Crystal record: Na3Ag3Bi2 (R-3m)

Na3Ag3Bi2 was derived from Na3Ag3Sb2 (R-3m; itself a constructed crystal) by replacing Sb by Bi.

Method
Structure relaxed by HSE06 in the program VASP. Also run on that structure: G0W0@r2SCAN (VASP).

Computing times, on virtual CPUs of a shared Intel Xeon server
Method | k-points | One run
HSE06 (VASP) | 2×2×2 | 3.5 min on 2 CPUs
r2SCAN (VASP) | 5×5×5 | 4.6 min on 1 CPU
mBEEF (VASP) | 5×5×5 | 3.1 min on 1 CPU
Hartree-Fock (VASP) | 3×3×3 | 5.8 min on 16 CPUs
G0W0@r2SCAN (VASP) | 3×3×3 | 43 min on 16 CPUs
evGW@r2SCAN (VASP) | 2×2×2 | 42 min on 16 CPUs
One run is the wall time to compute the 8-atom cell from scratch, at fixed geometry with those k-points, plus any analysis of its bands, orbitals and charges, which differs between methods. Semilocal runs correct the energies, forces and stresses of HSE06 (VASP) for a coarse k-mesh, and a single run's time leaves them out.

The G0W0@r2SCAN k-mesh misses a band edge, which was reached by a step of 0.13 eV along the r2SCAN bands. Spin-orbit coupling is left out of the properties listed below, though the crystal holds Bi. Optical values are for the mean permittivity over polarisations, from direct transitions, broadened by 0.1 eV or more, and lack excitons, local fields and phonons. They have a k-mesh of their own, which can leave them a few per cent off. For G0W0@r2SCAN they come from the transitions of r2SCAN, all moved by the difference between the direct gaps, which can jump by a few tenths of an eV where that gap changes its k-point or its bands. For HSE06 they come from its own bands, often on a coarser mesh. The onset of absorption is not the band gap. In tests on known crystals, it was typically 23% too low in PBEsol and 8% too low in r2SCAN, but 9% too high with the hybrid HSE06. The HSE06 k-mesh is coarse, which can put its gap about 0.1 eV off.

Structure
The crystal is trigonal (R-3m). Its primitive cell in JSON:
{"lattice_angstrom": [[2.9029, 5.0281, 0.0], [-2.9029, 5.0281, 0.0], [0.0, -3.352, 7.4718]], "species": ["Na", "Na", "Na", "Ag", "Ag", "Ag", "Bi", "Bi"], "fractional": [[0.0, 0.0, 0.0], [0.416, 0.416, 0.2479], [0.584, 0.584, 0.7521], [0.0, 0.0, 0.5], [0.5, 0.0, 0.5], [0.0, 0.5, 0.5], [0.2685, 0.2685, 0.8055], [0.7315, 0.7315, 0.1945]]}

Stability
At 0 K, PBEsol in the program VASP finds no imaginary vibration at the zone centre.

Properties
Band gap (eV): HSE06 gives 0.63, G0W0@r2SCAN gives 0.48
Formation energy (eV/atom): HSE06 gives −0.253
Volume per atom (Å³): HSE06 gives 27.27
Onset of strong absorption (10 per μm), in eV: HSE06 gives 1.22, G0W0@r2SCAN gives 1.06

In HSE06 the valence edge is mainly Bi p and Ag d. evGW@r2SCAN tends to overestimate gaps. The self-consistent evGW@r2SCAN in the program VASP gives a band gap of 0.43 eV. Hartree-Fock typically makes a semiconductor's gap 5.9 eV too wide. Hartree-Fock in the program VASP disagrees on the band gap, giving 5.00 eV. PBEsol in the program VASP disagrees on the band gap, giving 0.00 eV.